Relaxed structures from a DFT study of a 3-layer stack of H-MoTe2 in AbA CaC AbA stacking; sites lettered from the bottom, anions in capitals

They can include metastable forms, forms that only their symmetry keeps from distorting, and reference structures, such as a clean host or a free molecule. Many lattices were held, and may come from another functional.

A free-standing sheet (3 Mo and 6 Te atoms), relaxed in optB86b-vdW:
9
Lattice="3.047 -1.7592 0 3.047 1.7592 0 0 0 32" pbc="T T F"
Te 0 0 7.097
Mo 2.031 0 8.914
Te 0 0 10.732
Te 4.063 0 14.181
Mo 0 0 16
Te 4.063 0 17.819
Te 0 0 21.268
Mo 2.031 0 23.086
Te 0 0 24.903
